Relaxed structures: amorphous Si58Al30Zr12 oxynitride with 35% N

A learned potential made each cell by melting and quenching, and DFT then relaxed it at 0 K.

A cell of the glass, with its volume free (Al11N21O39Si23Zr4), relaxed in r2SCAN+rVV10:
98
Lattice="10.5451 0 0 0 10.5451 0 0 0 10.5451" pbc="T T T"
Si 3.862 7.06 0.004
Si 5.826 5.387 0.069
Si 8.866 5.423 0.322
O 7.316 5.939 0.386
Si 4.664 9.881 0.528
O 5.484 3.853 0.602
N 10.373 2.595 0.691
N 3.567 8.601 0.657
O 8.857 0.076 0.982
Si 10.275 0.936 0.967
O 0.436 8.532 1.029
O 4.673 6.178 1.231
O 4.321 0.772 1.255
O 6.123 9.522 1.283
O 1.319 4.73 1.371
O 9.27 4.7 1.733
Al 2.112 8.531 1.82
Si 0.091 3.807 1.929
O 8.372 7.285 2.461
N 10.363 0.778 2.678
Si 4.971 1.086 2.744
O 6.505 1.757 2.784
Zr 9.631 8.749 2.778
O 2.016 9.894 2.833
Al 4.4 6.543 2.939
Al 6.157 9.282 3.108
O 6.913 5.174 3.223
O 2.837 7.399 3.199
O 5.832 7.535 3.213
O 0.497 3.499 3.441
O 4.172 2.235 3.616
Si 7.309 6.695 3.556
O 0.38 7.42 3.626
Si 1.047 0.263 3.709
N 7.865 9.637 3.695
Zr 5.932 3.561 3.831
N 4.851 10.328 3.818
O 4.407 5.11 3.885
Zr 8.533 1.05 4.017
Si 1.707 7.173 4.514
O 7.812 3.03 4.566
O 10.445 9.856 4.558
Al 3.76 0.859 4.913
N 1.913 1.017 4.927
Al 0.869 4.284 4.966
O 2.083 5.617 4.955
N 7.63 7.187 5.112
O 9.804 4.77 5.492
Al 4.112 5.114 5.626
Al 7.835 9.064 5.571
N 9.867 2.024 5.664
Si 8.927 3.46 5.701
O 5.134 3.577 5.749
O 8.069 0.335 5.888
N 1.655 8.094 5.967
Si 0.96 1.716 6.185
Al 0.358 9.353 6.185
N 1.568 3.296 6.497
N 5.23 6.341 6.474
O 4.163 1.172 6.625
Si 6.822 6.936 6.591
O 9.362 8.746 6.758
O 8.032 3.438 7.078
Al 9.158 1.063 7.24
Al 4.355 2.956 7.222
N 6.907 8.521 7.226
N 0.555 0.327 7.269
N 3.502 4.729 7.501
O 1.133 5.976 7.586
O 7.718 5.982 7.632
Si 1.718 7.495 7.587
Si 1.792 4.46 7.751
Si 4.356 6.226 7.906
O 3.274 7.454 8.056
Si 8.32 8.881 8.061
O 8.193 0.026 8.349
Si 7.85 4.522 8.28
Al 4.277 0.586 8.38
O 9.837 2.104 8.51
N 0.873 8.518 8.75
Si 1.188 10.265 8.811
O 2.751 10.518 8.816
N 4.654 2.277 8.862
O 6.386 4.229 8.996
N 1.167 4.071 9.306
N 5.004 6.389 9.475
Si 10.219 3.178 9.588
N 8.902 4.289 9.572
O 5.263 10.125 9.558
N 8.731 8.527 9.666
Si 5.835 2.848 9.851
Si 10.308 8.009 10.046
O 0.559 0.262 10.235
O 6.97 1.776 10.243
Zr 7.418 10.366 10.244
Si 1.168 5.39 10.447
N 10.267 6.344 10.402
O 2.392 6.428 10.371
